Relaxed point defects in BaBiO3 (P21/c)

Each is one defect in a periodic cell, named by the atoms that it adds and removes. Nearby atoms may have rearranged, and its site needn't be the most stable one. Unless it was free, the lattice is the bulk crystal's, which may come from another functional.

One interstitial Bi atom (Ba16Bi17O48, charge +1), loosely relaxed in r2SCAN:
81
Lattice="-6.1705 6.1545 8.6741 6.1705 6.1545 -8.6741 -6.2286 6.1545 -8.7002" pbc="T T T"
O -1.607 10.719 -13.48
O -2.663 9.469 -10.992
O 3.442 8.844 -10.899
Ba 0.032 9.335 -10.853
Ba -3.087 12.364 -10.853
O -0.4 12.249 -10.816
O -4.713 7.779 -9.154
O -1.849 7.395 -9.055
O -4.603 10.983 -8.911
O -4.951 14.008 -8.935
O 1.136 7.927 -8.84
Bi -3.04 9.361 -8.813
Bi 3.02 9.205 -8.66
O -1.749 13.596 -8.47
O -1.275 10.642 -8.395
Bi -3.657 6.266 -8.117
O 4.356 7.552 -8.145
O -5.395 6.188 -6.584
O -0.045 6.277 -6.598
Ba -6.156 9.164 -6.589
Ba -3.138 12.264 -6.584
O -5.869 12.399 -6.625
Ba -0.04 9.217 -6.457
Ba -6.148 15.312 -6.497
Ba 2.937 6.113 -6.433
O -3.296 8.815 -6.432
O 2.652 9.258 -6.436
Ba -2.871 6.102 -5.318
O -1.692 10.813 -4.856
O -1.734 13.739 -4.828
O -7.688 7.801 -4.741
O -7.908 10.794 -4.679
O -7.884 13.863 -4.678
Bi -6.213 12.3 -4.461
Bi 3.094 3.128 -4.376
Bi -6.178 6.153 -4.386
Bi -9.28 9.197 -4.404
O -4.677 10.667 -4.427
Bi -0.106 12.309 -4.354
O -1.351 4.273 -4.276
Bi -3.078 9.286 -4.345
Bi -3.066 15.29 -4.289
Bi 0.136 6.156 -4.247
O -1.41 7.965 -4.202
O -4.692 13.932 -4.24
O 1.767 7.592 -4.088
O 1.538 10.602 -4.102
O 1.714 4.694 -3.988
O -4.469 7.691 -3.87
O -4.413 4.597 -3.8
Ba -9.165 12.326 -2.687
O -8.835 9.055 -2.311
Ba -6.145 9.267 -2.255
O -2.885 9.549 -2.251
O -0.78 12.172 -2.257
Ba -3.385 12.314 -2.294
Ba 0.015 3.171 -2.171
Ba -0.054 9.285 -2.181
O -6.286 12.151 -2.182
O -0.325 6.118 -2.109
Ba -3.118 6.308 -1.899
O -10.589 11.013 -0.815
O -4.935 7.845 -0.305
O -4.537 4.88 -0.219
Bi -9.256 9.198 -0.113
O -4.451 11.116 -0.056
Bi -0.379 12.276 -0.133
Bi -6.205 6.178 -0.026
Bi -0.02 6.175 -0.006
O -7.472 10.562 0.032
Bi -6.237 12.307 -0.05
Bi -3.162 9.3 0.057
O -1.324 4.496 0.204
O -1.698 7.47 0.199
O -1.403 10.505 0.485
Ba -3.143 6.105 2.109
O -5.846 6.267 2.063
Ba -6.325 9.153 2.127
O -3.627 9.256 2.252
O -9.533 9.525 2.297
O -4.6 7.831 4.66

One interstitial Bi atom (Ba16Bi17O48, charge +3), loosely relaxed in r2SCAN:
81
Lattice="-6.1705 6.1545 8.6741 6.1705 6.1545 -8.6741 -6.2286 6.1545 -8.7002" pbc="T T T"
O -1.661 10.716 -13.41
O -1.806 13.656 -13.15
Bi -0.088 12.294 -12.999
O -2.717 9.267 -10.977
Ba -3.162 12.396 -10.976
Ba 0.01 9.287 -10.815
O -0.461 12.087 -10.772
O -4.712 10.929 -9.235
O -4.958 7.831 -9.146
O -4.812 13.87 -9.044
Bi -3.342 9.3 -8.912
O 1.176 7.844 -8.755
Bi -3.145 15.296 -8.695
O 4.537 7.527 -8.531
O -1.67 13.656 -8.452
O -2.01 7.236 -8.387
O -1.277 10.641 -8.206
O -5.842 12.231 -6.653
O -5.959 6.287 -6.617
O 0.001 6.273 -6.572
Bi -1.45 8.336 -6.59
Ba -3.357 5.65 -6.525
Ba 3.05 6.187 -6.504
Ba -6.314 9.148 -6.531
Ba 0.897 10.03 -6.469
Ba -3.048 12.216 -6.479
Ba -6.293 15.357 -6.541
O -3.515 9.051 -6.423
O -3.511 15.217 -6.413
O -1.469 10.28 -4.811
O -2.095 7.367 -4.744
O -1.512 4.404 -4.612
O -7.869 13.864 -4.603
O -1.713 13.733 -4.543
Bi 3.071 3.096 -4.362
O -7.516 10.529 -4.403
Bi -0.051 6.132 -4.319
O 1.49 7.949 -4.273
Bi -9.178 9.227 -4.305
Bi -6.166 12.333 -4.335
Bi -3.115 15.322 -4.326
O -4.519 4.59 -4.153
Bi -3.234 9.232 -4.221
O 1.626 4.659 -4.146
O -4.367 10.966 -4.054
O -4.852 7.943 -3.939
O -4.629 13.924 -3.911
Ba -0.062 3.189 -2.258
O -2.746 3.073 -2.235
Ba -3.204 6.211 -2.195
O -9.011 9.156 -2.217
O -2.635 9.16 -2.234
Ba 0.066 9.294 -2.192
Ba -9.328 12.349 -2.17
O -0.483 6.268 -2.114
Ba -6.259 9.362 -2.101
O -0.396 12.134 -2.119
O -6.578 12.382 -2.105
Ba -3.127 12.402 -2.084
O -4.864 7.78 -0.425
O -4.521 4.854 -0.195
O -10.846 10.895 -0.211
O -4.601 10.968 -0.194
Bi -2.998 3.099 -0.067
Bi -6.203 6.188 -0.037
Bi -0.01 6.184 -0.042
Bi -3.103 9.247 -0.008
Bi -6.246 12.283 -0.019
Bi -0.033 12.308 -0.024
O -1.36 4.553 0.166
O -7.527 10.599 0.168
O -1.521 7.634 0.336
O -1.427 10.729 0.316
O -5.711 6.449 2.061
Ba -6.211 9.169 2.124
Ba -2.867 6.277 2.189
O -3.48 9.122 2.237
O -2.87 3.097 2.267
Bi -6.148 6.235 4.391
O -4.247 4.775 4.492
O -4.671 7.81 4.734

One interstitial Bi atom (Ba16Bi17O48, charge -1), loosely relaxed in r2SCAN:
81
Lattice="-6.1705 6.1545 8.6741 6.1705 6.1545 -8.6741 -6.2286 6.1545 -8.7002" pbc="T T T"
O -1.466 10.574 -13.402
O -1.754 13.736 -13.402
O -2.745 9.3 -10.942
O -0.637 12.13 -10.906
Ba 0.011 9.372 -10.85
Ba -3.246 12.406 -10.828
O 1.309 7.686 -8.944
O -4.785 7.808 -8.901
O -5.034 14.021 -8.841
Bi -3.063 9.237 -8.676
O -4.617 11.048 -8.744
Bi -6.231 6.21 -8.646
O -1.714 7.386 -8.383
O -0.931 10.275 -8.269
O 4.656 7.631 -8.209
O -1.931 13.538 -8.166
O 0.437 5.946 -6.624
O -5.78 6.124 -6.585
Bi -1.516 11.505 -6.622
O -6.494 12.52 -6.615
Ba -6.331 15.527 -6.627
Ba -3.114 6.039 -6.475
Ba 3.176 6.051 -6.484
Ba 0.179 8.645 -6.493
Ba -6.16 9.188 -6.525
O -3.314 9.392 -6.541
Ba -4.03 12.978 -6.45
O -3.566 15.628 -6.492
O 2.729 9.397 -6.437
O -0.992 10.366 -4.831
O -1.892 13.521 -4.779
O -1.715 7.476 -4.608
O -7.566 10.525 -4.63
O -1.328 4.344 -4.528
Bi 0.028 6.074 -4.354
Bi -6.209 6.17 -4.35
Bi -9.28 9.238 -4.358
Bi -3.065 9.278 -4.367
O -8.268 13.526 -4.423
Bi -3.104 3.086 -4.296
Bi 3.079 3.086 -4.339
Bi -6.388 12.363 -4.287
O -4.791 7.889 -4.172
O -4.513 11.021 -4.231
O -4.943 14.15 -4.168
O 1.82 4.809 -4.084
O 1.455 7.82 -4.116
O -4.438 4.789 -4.015
Ba -2.987 6.341 -2.363
Ba -6.196 9.42 -2.386
O -8.899 9.032 -2.255
O -2.629 2.796 -2.182
Ba 0.111 9.356 -2.192
O -2.521 9.537 -2.205
Ba -3.151 12.381 -2.231
O -0.246 6.036 -2.144
O -6.704 12.251 -2.112
Ba -9.352 12.487 -2.052
Ba 0.032 3.201 -2.029
O -0.442 12.38 -2.003
O -4.687 7.921 -0.893
O -4.323 4.86 -0.625
O -4.651 10.895 -0.497
Bi -5.936 6.281 -0.307
O -10.852 10.935 -0.329
Bi -3.115 9.278 -0.12
Bi -3.086 3.092 -0.043
Bi -0.129 6.171 -0.04
O -1.799 7.46 -0.042
Bi -9.264 9.221 -0.024
Bi -6.21 12.222 -0.039
O -1.328 4.429 0.195
O -7.518 10.588 0.269
O -1.449 10.822 0.348
Ba -3 6.038 2.147
O -5.715 6.194 2.221
Ba -6.246 9.09 2.215
O -3.464 9.123 2.224
Bi -6.022 6.231 4.531
O -4.884 8.076 4.711
O -4.308 4.813 4.82

One interstitial Bi atom (Ba16Bi17O48, charge -3), loosely relaxed in r2SCAN:
81
Lattice="-6.1705 6.1545 8.6741 6.1705 6.1545 -8.6741 -6.2286 6.1545 -8.7002" pbc="T T T"
O -1.448 10.679 -13.43
O -1.773 13.609 -13.387
Bi -0.071 12.313 -13.031
Ba -3.141 12.508 -11.087
O -2.518 9.091 -10.907
O -0.456 12.092 -10.937
Ba 0.09 9.362 -10.733
O -4.64 11.006 -9.632
O -5 7.941 -9.389
O -4.778 13.95 -9.342
Bi -3.43 9.365 -9.003
O 1.496 8.106 -8.723
Bi -0.069 12.3 -8.673
Bi -3.143 15.265 -8.732
Bi -0.091 6.163 -8.649
O 4.354 7.51 -8.467
O -2.266 7.192 -8.288
O -1.831 13.479 -8.304
O -1.18 10.391 -8.18
Bi -1.671 8.452 -6.652
Ba -3.297 5.523 -6.555
Ba 3.029 6.1 -6.534
O -5.828 6.29 -6.463
O 0.248 6.456 -6.528
Ba -6.327 9.061 -6.544
O -3.635 9.312 -6.456
O -5.814 12.284 -6.45
O -3.697 15.16 -6.479
Ba -6.364 15.254 -6.504
Ba 0.896 9.84 -6.44
Ba -3.064 12.15 -6.415
O -2.204 7.259 -4.87
O -1.275 10.385 -4.823
O -1.422 4.402 -4.676
O -7.862 13.691 -4.713
O -7.318 10.518 -4.492
O -1.804 13.6 -4.518
Bi -0.093 6.219 -4.383
Bi -3.182 15.31 -4.358
Bi 3.07 3.111 -4.333
Bi -9.132 9.27 -4.28
Bi -6.194 12.342 -4.336
Bi -0.029 12.304 -4.286
O 1.62 4.826 -4.173
O 1.395 7.945 -4.204
O -4.569 4.751 -4.076
Bi -3.278 9.294 -4.145
O -5.022 7.905 -3.862
O -4.439 11.128 -3.914
O -4.899 14.012 -3.91
Ba -0.139 3.3 -2.382
O -6.651 12.348 -2.256
Ba -3.275 6.299 -2.187
O -0.666 6.346 -2.2
O -8.699 9.074 -2.191
Ba 0.034 9.338 -2.236
O -0.572 12.052 -2.161
Ba -9.366 12.469 -2.189
O -2.819 3.057 -2.141
O -2.666 9.223 -2.02
Ba -6.143 9.494 -2.05
Ba -3.17 12.533 -2.037
O -10.723 10.885 -0.456
O -4.756 7.952 -0.307
O -4.445 10.989 -0.212
O -4.166 4.85 -0.081
Bi 0.018 6.211 -0.131
Bi 0.005 12.301 -0.063
Bi -2.918 3.131 -0.036
O -1.163 4.272 0.022
Bi -3.108 9.285 0.047
O -1.702 7.689 0.343
O -7.38 10.512 0.337
O -1.509 10.641 0.442
O -2.802 3.32 2.098
Ba -2.954 6.246 2.127
O -3.527 9.219 2.121
O -5.683 6.342 2.174
Ba -6.188 9.06 2.192
O -4.34 4.867 4.532
O -4.841 7.857 4.685

One interstitial O atom (Ba16Bi16O49, charge +4), loosely relaxed in r2SCAN:
81
Lattice="-6.1705 6.1545 8.6741 6.1705 6.1545 -8.6741 -6.2286 6.1545 -8.7002" pbc="T T T"
O -1.664 10.767 -13.206
O -1.647 13.888 -13.243
Bi -3.139 9.241 -13.016
Bi 3.052 9.222 -12.978
O -2.915 9.216 -10.908
Ba -3.159 12.318 -10.897
Ba -0.054 9.249 -10.831
O -0.258 12.343 -10.783
O -1.391 7.542 -8.987
O -4.804 10.864 -9.048
O 1.593 7.657 -8.877
O 1.56 10.727 -8.866
O -4.759 13.882 -8.864
O -4.815 7.777 -8.84
Bi -6.214 6.172 -8.69
Bi -3.251 9.357 -8.608
O 4.567 7.701 -8.477
O -1.489 10.777 -8.511
O -1.844 7.875 -7.632
O -6.05 6.131 -6.553
O 0.354 6.089 -6.6
O -5.989 12.282 -6.601
Ba 3.134 6.151 -6.468
Ba -6.322 9.246 -6.527
O 2.837 9.253 -6.511
Ba -3.109 12.372 -6.462
Ba -6.241 15.38 -6.508
Ba -3.217 6.012 -6.39
Ba 0.039 9.317 -6.436
O -3.626 9.608 -6.406
O -3.399 15.392 -6.432
O -1.673 7.761 -4.617
O -1.646 4.583 -4.496
O -7.847 10.766 -4.55
O -1.636 10.78 -4.453
O -7.81 13.887 -4.547
O -1.609 13.878 -4.5
Bi -0.027 6.185 -4.361
Bi -3.144 9.262 -4.35
Bi -6.225 6.167 -4.33
Bi -9.3 9.239 -4.343
Bi -6.188 12.293 -4.33
O -4.587 7.709 -4.169
O 1.615 7.736 -4.16
O -4.606 4.578 -4.107
O 1.59 4.6 -4.142
O -4.569 13.851 -4.101
O -4.602 10.735 -3.911
Ba 0.023 3.09 -2.187
Ba -3.126 6.162 -2.181
O -9.036 9.231 -2.225
Ba -6.188 9.203 -2.161
Ba 0.033 9.25 -2.159
Ba -9.296 12.34 -2.194
Ba -3.067 12.31 -2.183
O -2.801 3.066 -2.141
O -0.343 6.274 -2.109
O -2.765 9.108 -2.141
O -6.385 12.226 -2.137
O -0.221 12.327 -2.131
O -4.538 10.699 -0.3
O -10.876 10.819 -0.182
O -4.591 7.689 -0.145
Bi -3.097 3.075 0.001
Bi -6.202 6.156 0.022
Bi -0.02 6.191 -0.01
Bi -9.283 9.239 0
Bi -3.059 9.197 -0.002
Bi -6.053 12.189 -0.02
O -1.592 4.62 0.193
O -1.558 10.719 0.167
O -7.606 10.753 0.198
O -7.676 7.692 0.25
O -1.575 7.693 0.31
O -5.937 6.141 2.159
Ba -3.078 6.165 2.213
Ba -6.192 9.212 2.209
O -3.361 9.268 2.156
Bi -6.176 6.168 4.355
O -4.586 4.59 4.515
O -4.574 7.709 4.474

One interstitial O atom (Ba16Bi16O49, charge -2), loosely relaxed in r2SCAN:
81
Lattice="-6.1705 6.1545 8.6741 6.1705 6.1545 -8.6741 -6.2286 6.1545 -8.7002" pbc="T T T"
O -1.637 10.747 -13.326
Bi -3.138 9.251 -13.041
O -1.681 13.88 -13.013
O -2.907 9.411 -10.931
Ba -3.049 12.284 -10.873
Ba -0.081 9.282 -10.847
O -0.292 12.062 -10.809
O 1.369 10.749 -9.159
O -1.532 13.797 -9.164
O -4.681 7.607 -9.121
O 1.436 7.618 -9.102
O -4.698 13.714 -9.121
Bi -3.176 9.192 -8.664
Bi 2.978 9.299 -8.698
O -4.837 10.727 -8.652
Bi -3.078 15.307 -8.686
O -4.815 16.891 -8.687
O -1.506 7.677 -8.489
Bi -0.049 12.307 -8.462
O -1.574 10.833 -8.34
O 0.378 6.275 -6.614
O -5.987 6.402 -6.637
Ba -6.351 9.209 -6.572
O -6.041 12.596 -6.61
Ba -3.176 6.11 -6.524
Ba 3.139 6.175 -6.457
Ba -0.023 9.085 -6.539
Ba -3.277 12.26 -6.532
Ba -6.239 15.436 -6.544
O -3.612 8.914 -6.435
O 2.795 8.899 -6.393
O -3.518 15.063 -6.397
O -1.649 10.671 -4.913
O -1.626 4.525 -4.779
Bi -0.042 12.298 -4.807
O -7.841 10.71 -4.75
O -1.695 7.681 -4.529
Bi -3.127 9.225 -4.373
O -7.81 13.903 -4.423
O -4.571 4.602 -4.343
O 1.601 4.599 -4.312
Bi -0.033 6.15 -4.302
Bi -6.2 6.179 -4.268
Bi 3.044 9.243 -4.311
O -4.545 10.792 -4.291
Bi -6.213 12.325 -4.301
Bi -3.114 15.349 -4.329
O 1.552 10.681 -4.049
O -1.697 13.847 -4.038
O 1.58 7.708 -3.904
O -4.658 13.919 -3.861
O -4.607 7.786 -3.826
O -2.672 9.519 -2.312
Ba -9.469 12.272 -2.284
Ba -0.059 2.942 -2.231
O -2.809 3.397 -2.227
Ba 0.072 9.329 -2.155
O -9.02 9.527 -2.231
Ba -3.006 12.329 -2.197
O -0.393 5.818 -2.103
Ba -3.201 6.115 -2.126
Ba -6.27 9.202 -2.143
O -6.682 12.084 -2.105
O -0.242 12.097 -2.085
O -4.703 7.597 -0.151
O -4.792 10.749 -0.198
Bi -3.078 9.267 -0.063
O -1.447 1.578 -0.004
Bi -0.019 6.149 -0.033
O -1.422 7.745 0.001
Bi -6.225 12.309 -0.038
Bi -0.012 12.316 -0.027
O -1.581 4.73 0.382
O -7.713 10.82 0.396
O -1.582 10.875 0.369
O -5.223 5.356 2.023
O -7.042 7.119 2.028
Ba -6.054 9.467 2.141
Ba -2.865 6.306 2.184
O -3.242 9.165 2.2
O -4.568 7.742 4.475

One interstitial O atom (Ba16Bi16O49, charge -4), loosely relaxed in r2SCAN:
81
Lattice="-6.1705 6.1545 8.6741 6.1705 6.1545 -8.6741 -6.2286 6.1545 -8.7002" pbc="T T T"
O -1.449 10.524 -13.357
O -1.9 13.586 -13.318
Bi -3.139 9.229 -13.002
Bi -0.074 12.297 -13.004
Ba -0.145 9.296 -10.88
O -2.903 9.407 -10.935
Ba -3.249 12.307 -10.946
O -0.543 12.192 -10.734
O 1.543 7.593 -9.218
O -1.377 7.734 -9.062
O -4.658 10.903 -9.093
O -4.743 13.86 -9.114
O 1.361 10.72 -8.938
O -4.798 7.688 -8.848
Bi -0.028 6.187 -8.734
Bi 3.072 9.202 -8.738
Bi -6.173 12.293 -8.739
O 4.62 7.561 -8.497
Bi -3.109 9.255 -8.316
O -1.517 10.89 -8.163
O 0.414 6.491 -6.671
O -5.966 6.069 -6.589
Ba -6.422 9.033 -6.559
Ba 0.111 9.262 -6.592
O -5.975 12.632 -6.647
Ba -6.266 15.349 -6.58
Ba 3.099 6.022 -6.539
O -2.285 8.237 -6.532
O 2.851 9.195 -6.452
O -4.104 10.057 -6.535
Ba -3.162 12.452 -6.507
O -3.575 15.31 -6.524
Ba -3.203 5.899 -6.438
O -1.419 4.476 -4.788
Bi -3.094 9.219 -4.657
O -7.558 10.533 -4.7
O -1.271 10.544 -4.673
O -1.699 13.687 -4.536
Bi -0.071 6.22 -4.386
O -8.007 13.692 -4.364
Bi -3.096 3.068 -4.33
O 1.774 4.762 -4.329
O -4.903 7.908 -4.335
Bi -9.28 9.229 -4.34
Bi -6.139 12.266 -4.325
O -4.472 4.771 -4.118
O 1.379 7.969 -4.012
O -4.43 11.003 -3.988
O -4.82 14.046 -3.984
O -1.751 7.516 -3.944
O -8.794 9.192 -2.269
Ba -6.032 9.287 -2.279
O -2.59 3.251 -2.185
Ba -3.037 6.122 -2.156
Ba -0.172 9.254 -2.216
O -2.887 9.465 -2.17
Ba -3.052 12.275 -2.205
Ba 0.13 3.146 -2.097
O -0.279 5.894 -2.142
O -6.561 11.926 -2.139
O -0.305 12.192 -2.124
Ba -9.285 12.485 -2.134
O -4.699 7.594 -0.517
O -10.837 10.839 -0.271
Bi -9.254 9.239 -0.056
Bi -3.112 9.191 -0.079
O -4.754 10.772 -0.05
Bi -6.193 6.165 0.007
O -1.484 7.628 -0.025
Bi 0.01 12.266 -0.016
O -1.446 4.655 0.348
O -1.456 10.734 0.256
O -7.587 7.715 0.378
O -7.697 10.895 0.442
O -5.585 6.332 2.052
Ba -2.897 6.104 2.248
Ba -6.102 9.226 2.167
O -3.322 9.043 2.27
Bi -6.115 6.139 4.287
O -4.238 4.879 4.528
O -4.774 7.925 4.688

Ba in place of one Bi atom (Ba17Bi15O48, charge +1), loosely relaxed in r2SCAN:
80
Lattice="-6.1705 6.1545 8.6741 6.1705 6.1545 -8.6741 -6.2286 6.1545 -8.7002" pbc="T T T"
O -1.617 10.658 -13.395
O -1.755 13.835 -13.401
Ba 0.046 9.314 -10.88
O -2.655 9.381 -10.901
Ba -3.128 12.334 -10.901
O -0.365 12.291 -10.752
O -4.622 7.98 -9.245
O 1.396 7.921 -8.89
O -4.553 10.891 -8.909
O -4.725 13.921 -8.926
Bi -0.027 6.155 -8.688
Ba 6.167 6.153 -8.672
Bi -3.109 9.263 -8.748
Bi -0.029 12.306 -8.686
Bi 3.022 9.276 -8.637
O -1.732 7.652 -8.479
O -1.516 10.693 -8.433
O -1.707 13.724 -8.409
O 4.325 7.767 -8.212
Ba -0.097 9.147 -6.551
O -3.447 9.225 -6.596
O -3.42 15.426 -6.612
Ba -2.997 6.084 -6.487
Ba 3.037 6.08 -6.467
O 0.25 6.176 -6.51
Ba -6.243 9.192 -6.518
O 2.614 9.46 -6.483
Ba -3.129 12.238 -6.516
O -5.977 12.331 -6.55
Ba -6.211 15.277 -6.485
O -5.563 6.413 -6.311
O -1.477 10.671 -4.806
O -1.605 13.773 -4.653
O -7.787 10.69 -4.6
O -7.92 13.788 -4.606
O -1.436 4.518 -4.526
O -1.631 7.615 -4.531
Bi -6.22 12.31 -4.359
Bi -0.065 12.265 -4.372
Bi -6.151 6.199 -4.339
Bi -0.01 6.151 -4.344
Bi -3.114 9.231 -4.348
O -4.608 10.855 -4.168
O -4.798 13.932 -4.179
O 1.695 4.653 -4.091
O 1.561 7.791 -4.092
O -4.605 4.68 -4.047
O -4.741 7.799 -3.884
O -0.625 12.07 -2.403
Ba -0.015 3.177 -2.223
Ba -3.099 6.226 -2.185
O -8.848 9.022 -2.218
Ba -6.134 9.308 -2.151
Ba 0.019 9.267 -2.181
O -6.473 12.285 -2.211
Ba -9.27 12.379 -2.224
Ba -3.219 12.37 -2.219
O -2.804 3.014 -2.088
O -0.268 6.125 -2.135
O -2.774 9.261 -2.102
O -10.562 10.69 -0.472
O -4.514 4.741 -0.287
O -4.707 7.766 -0.26
O -4.499 10.806 -0.226
Bi -9.251 9.184 -0.062
Bi 0.001 6.152 -0.001
Bi -3.117 9.199 0.047
O -1.499 4.535 0.226
O -1.668 7.575 0.205
O -7.627 10.542 0.178
O -1.614 10.487 0.554
O -5.873 6.169 2.078
Ba -3.093 6.127 2.193
O -3.576 9.057 2.197
Ba -6.277 9.156 2.176
Bi -3.086 3.08 4.335
Bi -9.281 9.23 4.324
Bi -3.085 9.225 4.335
O -4.479 4.645 4.693
O -4.615 7.779 4.685

Ba in place of one Bi atom (Ba17Bi15O48, charge +3), loosely relaxed in r2SCAN:
80
Lattice="-6.1705 6.1545 8.6741 6.1705 6.1545 -8.6741 -6.2286 6.1545 -8.7002" pbc="T T T"
O -1.688 10.528 -13.524
O -1.831 13.959 -13.485
Ba -0.044 12.306 -13.031
Ba -0.008 9.24 -10.857
O -2.797 9.274 -10.941
Ba -3.225 12.336 -10.859
O -0.511 12.235 -10.588
O -4.777 7.706 -9.128
O -4.751 16.948 -9.079
O 1.542 7.721 -8.907
O -4.741 10.81 -8.872
O -4.796 13.853 -8.859
Bi -3.129 9.23 -8.695
Bi 3.072 9.229 -8.681
Bi -3.13 15.384 -8.693
Bi -0.051 12.293 -8.613
O -1.514 7.654 -8.519
O 4.571 7.672 -8.387
O -1.478 10.752 -8.253
O -5.751 6.208 -6.8
O 0.262 6.15 -6.583
O 2.675 9.397 -6.556
Ba -6.217 15.349 -6.562
Ba -3.036 6.127 -6.532
Ba 3.08 6.122 -6.517
Ba -6.252 9.217 -6.54
Ba -0.075 9.184 -6.485
O -6 12.309 -6.542
Ba -3.138 12.279 -6.498
O -3.462 9.19 -6.449
O -3.436 15.452 -6.441
O -1.706 7.674 -4.581
O -7.729 10.734 -4.555
O -1.572 10.716 -4.571
O -7.855 13.75 -4.553
O -1.706 13.756 -4.584
O -1.504 4.436 -4.549
Bi -6.214 12.31 -4.357
Bi -0.015 6.155 -4.345
Bi -3.098 9.258 -4.329
Bi -0.016 12.309 -4.343
Bi -3.084 15.343 -4.321
O -4.573 10.866 -4.165
O -4.698 13.88 -4.158
O 1.67 4.627 -4.108
O 1.476 7.869 -4.14
O -4.426 4.503 -3.901
O -4.578 7.938 -3.874
O -8.993 9.166 -2.272
Ba 0.046 3.114 -2.195
Ba -3.112 6.19 -2.176
Ba 0.047 9.254 -2.18
Ba -9.293 12.342 -2.219
O -6.429 12.303 -2.174
Ba -3.133 12.327 -2.196
O -2.703 2.909 -2.132
O -0.293 6.156 -2.107
Ba -6.211 9.265 -2.148
O -2.704 9.368 -2.138
O -0.391 12.296 -2.148
O -4.599 4.632 -0.298
O -4.631 7.691 -0.289
O -4.603 10.773 -0.238
Bi -0.022 6.151 0.003
Bi -3.103 9.23 -0.008
Bi -6.179 12.31 -0.018
O -7.638 10.765 0.143
O -1.571 4.585 0.217
O -1.6 7.688 0.224
O -1.572 10.767 0.269
O -7.681 7.664 0.357
O -5.81 6.167 2.135
O -3.501 9.09 2.122
Ba -3.067 6.135 2.183
Ba -6.252 9.203 2.155
Bi -3.119 3.118 4.307
Bi -3.101 9.201 4.313
O -4.494 4.707 4.566
O -4.627 7.744 4.558
Bi -6.15 6.167 8.599

Ba in place of one Bi atom (Ba17Bi15O48, charge -1), loosely relaxed in r2SCAN:
80
Lattice="-6.1705 6.1545 8.6741 6.1705 6.1545 -8.6741 -6.2286 6.1545 -8.7002" pbc="T T T"
O -1.652 10.491 -13.522
O -1.919 13.861 -13.498
Ba -0.047 12.305 -13.048
O -2.715 9.23 -10.964
Ba -0.001 9.305 -10.857
Ba -3.235 12.395 -10.874
O -0.612 12.199 -10.623
O -4.83 7.744 -9.183
O 1.345 7.745 -9.008
O -4.675 10.896 -9.005
O -4.855 13.893 -8.99
Bi -3.139 9.226 -8.705
Bi 3.063 9.227 -8.689
Bi -3.139 15.387 -8.7
Bi -0.064 12.297 -8.645
O -1.603 7.564 -8.403
O 4.608 7.564 -8.341
O -1.609 13.738 -8.296
O -1.447 10.713 -8.244
O -5.639 6.272 -6.789
O 0.362 6.195 -6.605
O -5.837 12.348 -6.62
Ba -6.251 15.272 -6.567
Ba 3.094 6.042 -6.538
Ba -3.024 6.072 -6.524
Ba -0.079 9.149 -6.52
Ba -6.279 9.155 -6.543
O 2.581 9.404 -6.455
Ba -3.119 12.217 -6.516
O -3.56 9.223 -6.439
O -3.54 15.5 -6.436
O -1.463 4.4 -4.655
O -1.74 7.644 -4.663
O -1.534 10.656 -4.702
O -1.75 13.738 -4.713
O -7.737 10.637 -4.644
O -7.974 13.729 -4.646
Bi 3.037 9.259 -4.366
Bi -6.227 12.309 -4.364
Bi -0.023 6.153 -4.349
Bi -3.096 9.264 -4.342
Bi -0.025 12.307 -4.35
O -4.484 10.88 -4.094
O -4.717 13.985 -4.094
O 1.704 4.672 -4.032
O 1.426 7.896 -4.041
O -4.345 4.597 -3.888
O -4.615 7.963 -3.873
O -8.911 9.132 -2.29
O -2.628 2.882 -2.25
Ba 0.026 3.164 -2.191
Ba -3.135 6.27 -2.156
Ba -6.2 9.337 -2.163
O -2.63 9.306 -2.247
Ba 0.035 9.316 -2.164
Ba -9.325 12.394 -2.227
Ba -3.159 12.377 -2.198
O -0.411 6.119 -2.097
O -0.487 12.242 -2.117
O -6.608 12.258 -2.109
O -4.651 4.747 -0.352
O -4.838 7.736 -0.357
O -10.844 10.875 -0.447
O -4.638 10.901 -0.321
Bi -0.014 6.148 -0.004
Bi -3.108 9.234 -0.011
Bi -6.205 12.313 -0.024
O -1.393 4.561 0.299
O -1.582 7.557 0.294
O -7.594 10.724 0.266
O -1.38 10.728 0.342
O -5.743 6.211 2.092
Ba -6.261 9.137 2.128
Ba -3.07 6.076 2.161
O -3.594 9.172 2.218
Bi -9.247 9.195 4.336
Bi -3.121 9.199 4.312
O -4.473 4.71 4.67
O -4.69 7.813 4.663
Bi -6.156 6.165 8.617
